Relaxed structures from a DFT study of Be on Si's site in Si (Fd-3m)

They can include metastable forms and reference structures, such as a clean host or a free molecule. Learned potentials proposed many of the starting structures, and made any amorphous part.

A periodic cell (BeSi215, charge -2), relaxed in HSE06:
216
Lattice="16.3327 0 0 0 0 16.3327 0 -16.3327 0" pbc="T T T"
Si 14.321 -7.456 0.645
Si 3.372 -2.071 0.645
Si 0.68 -15.668 0.681
Si 6.122 -15.655 0.677
Si 11.572 -15.655 0.684
Si 3.399 -12.93 0.68
Si 8.847 -12.93 0.681
Si 14.294 -12.93 0.681
Si 0.68 -10.192 0.681
Si 6.122 -10.205 0.684
Si 11.572 -10.205 0.677
Si 3.373 -7.456 0.716
Si 8.847 -7.482 0.68
Be 0.681 -4.764 0.68
Si 6.109 -4.763 0.681
Si 11.585 -4.763 0.681
Si 14.321 -2.071 0.716
Si 8.847 -2.045 0.681
Si 4.76 -14.295 2.041
Si 10.209 -14.292 2.04
Si 15.655 -14.297 2.039
Si 2.039 -11.562 2.039
Si 7.485 -11.568 2.04
Si 12.933 -11.565 2.042
Si 4.754 -8.838 2.03
Si 10.212 -8.843 2.041
Si 15.655 -8.82 2.039
Si 7.479 -6.122 2.039
Si 12.957 -6.122 2.039
Si 1.954 -6.037 1.954
Si 15.74 -3.491 1.953
Si 4.737 -3.405 2.039
Si 10.214 -3.405 2.039
Si 2.039 -0.707 2.039
Si 7.482 -0.684 2.042
Si 12.939 -0.69 2.03
Si 3.393 -15.663 3.394
Si 8.846 -15.654 3.401
Si 14.292 -15.659 3.401
Si 0.68 -12.93 3.399
Si 6.122 -12.93 3.401
Si 11.571 -12.929 3.401
Si 3.401 -10.2 3.401
Si 8.847 -10.205 3.401
Si 14.3 -10.197 3.394
Si 0.715 -7.456 3.373
Si 6.117 -7.484 3.401
Si 11.58 -7.476 3.394
Si 3.373 -4.798 3.373
Si 8.847 -4.763 3.399
Si 14.321 -4.728 3.373
Si 0.645 -2.071 3.373
Si 6.113 -2.05 3.394
Si 11.576 -2.042 3.402
Si 15.654 -6.122 4.737
Si 2.039 -3.405 4.737
Si 2.041 -14.295 4.76
Si 7.484 -14.292 4.762
Si 12.933 -14.293 4.76
Si 4.76 -11.566 4.76
Si 10.209 -11.567 4.762
Si 15.652 -11.565 4.76
Si 2.03 -8.837 4.754
Si 7.483 -8.843 4.76
Si 12.934 -8.843 4.76
Si 4.754 -6.113 4.754
Si 10.211 -6.124 4.76
Si 7.482 -3.402 4.76
Si 12.939 -3.414 4.754
Si 4.759 -0.684 4.76
Si 10.21 -0.683 4.76
Si 15.663 -0.69 4.754
Si 0.677 -15.655 6.122
Si 6.121 -15.655 6.122
Si 11.57 -15.653 6.123
Si 3.4 -12.93 6.122
Si 8.847 -12.93 6.123
Si 14.293 -12.929 6.122
Si 0.684 -10.205 6.122
Si 6.123 -10.206 6.123
Si 11.572 -10.204 6.122
Si 3.401 -7.484 6.117
Si 8.847 -7.484 6.122
Si 14.3 -7.476 6.114
Si 0.68 -4.763 6.109
Si 6.122 -4.767 6.122
Si 11.572 -4.76 6.122
Si 3.393 -2.05 6.114
Si 8.846 -2.043 6.122
Si 14.292 -2.042 6.117
Si 4.762 -14.292 7.485
Si 10.209 -14.292 7.485
Si 15.654 -14.292 7.485
Si 2.04 -11.568 7.485
Si 7.485 -11.568 7.485
Si 12.932 -11.567 7.485
Si 4.76 -8.843 7.483
Si 10.209 -8.845 7.485
Si 15.652 -8.843 7.482
Si 2.039 -6.122 7.479
Si 7.485 -6.123 7.485
Si 12.933 -6.124 7.482
Si 4.76 -3.403 7.482
Si 10.208 -3.404 7.485
Si 15.655 -3.405 7.479
Si 2.041 -0.684 7.482
Si 7.484 -0.682 7.485
Si 12.933 -0.684 7.484
Si 3.401 -15.654 8.846
Si 8.847 -15.653 8.847
Si 14.293 -15.654 8.848
Si 0.68 -12.93 8.847
Si 6.123 -12.93 8.847
Si 11.57 -12.93 8.847
Si 3.401 -10.205 8.847
Si 8.847 -10.206 8.847
Si 14.293 -10.205 8.846
Si 0.68 -7.482 8.847
Si 6.122 -7.484 8.847
Si 11.571 -7.484 8.846
Si 3.399 -4.763 8.847
Si 8.847 -4.763 8.847
Si 14.294 -4.763 8.847
Si 0.68 -2.045 8.847
Si 6.122 -2.043 8.846
Si 11.571 -2.043 8.848
Si 2.04 -14.292 10.209
Si 7.485 -14.292 10.209
Si 12.932 -14.292 10.209
Si 4.762 -11.567 10.209
Si 10.209 -11.568 10.209
Si 15.654 -11.568 10.208
Si 2.041 -8.843 10.212
Si 7.484 -8.845 10.209
Si 12.933 -8.843 10.21
Si 4.76 -6.124 10.212
Si 10.209 -6.123 10.209
Si 15.655 -6.122 10.214
Si 2.039 -3.405 10.214
Si 7.485 -3.404 10.208
Si 12.933 -3.402 10.212
Si 4.76 -0.684 10.21
Si 10.209 -0.682 10.209
Si 15.652 -0.684 10.212
Si 0.684 -15.655 11.572
Si 6.123 -15.654 11.571
Si 11.572 -15.655 11.572
Si 3.401 -12.929 11.572
Si 8.847 -12.93 11.571
Si 14.293 -12.93 11.572
Si 0.677 -10.205 11.572
Si 6.121 -10.205 11.572
Si 11.571 -10.206 11.571
Si 3.393 -7.476 11.58
Si 8.846 -7.484 11.572
Si 14.292 -7.484 11.576
Si 0.68 -4.763 11.585
Si 6.122 -4.76 11.572
Si 11.572 -4.767 11.572
Si 14.3 -2.05 11.58
Si 3.401 -2.043 11.576
Si 8.847 -2.043 11.572
Si 4.76 -14.293 12.933
Si 10.209 -14.292 12.932
Si 15.652 -14.295 12.934
Si 2.041 -11.565 12.934
Si 7.484 -11.568 12.932
Si 12.933 -11.566 12.934
Si 4.76 -8.843 12.934
Si 10.21 -8.843 12.933
Si 15.664 -8.838 12.939
Si 7.482 -6.124 12.934
Si 12.94 -6.113 12.94
Si 4.754 -3.414 12.939
Si 10.212 -3.403 12.934
Si 2.03 -0.69 12.94
Si 7.483 -0.684 12.934
Si 12.934 -0.684 12.934
Si 2.039 -6.122 12.957
Si 15.655 -3.405 12.957
Si 3.401 -15.659 14.292
Si 8.847 -15.654 14.293
Si 14.3 -15.663 14.3
Si 0.68 -12.93 14.294
Si 6.122 -12.929 14.293
Si 11.571 -12.93 14.293
Si 3.393 -10.197 14.3
Si 8.846 -10.205 14.293
Si 14.292 -10.2 14.292
Si 0.645 -7.456 14.321
Si 6.114 -7.476 14.3
Si 11.576 -7.484 14.292
Si 8.847 -4.763 14.294
Si 14.321 -4.798 14.321
Si 3.373 -4.728 14.321
Si 0.715 -2.071 14.321
Si 11.58 -2.05 14.3
Si 6.117 -2.043 14.292
Si 2.039 -14.297 15.655
Si 7.485 -14.292 15.654
Si 12.933 -14.295 15.653
Si 4.76 -11.565 15.652
Si 10.208 -11.568 15.654
Si 15.655 -11.562 15.655
Si 2.039 -8.82 15.655
Si 7.482 -8.843 15.652
Si 12.939 -8.837 15.664
Si 4.737 -6.122 15.655
Si 10.214 -6.122 15.655
Si 15.74 -6.037 15.74
Si 1.954 -3.49 15.74
Si 7.479 -3.405 15.655
Si 12.957 -3.405 15.655
Si 4.754 -0.69 15.664
Si 10.212 -0.684 15.653
Si 15.654 -0.707 15.655
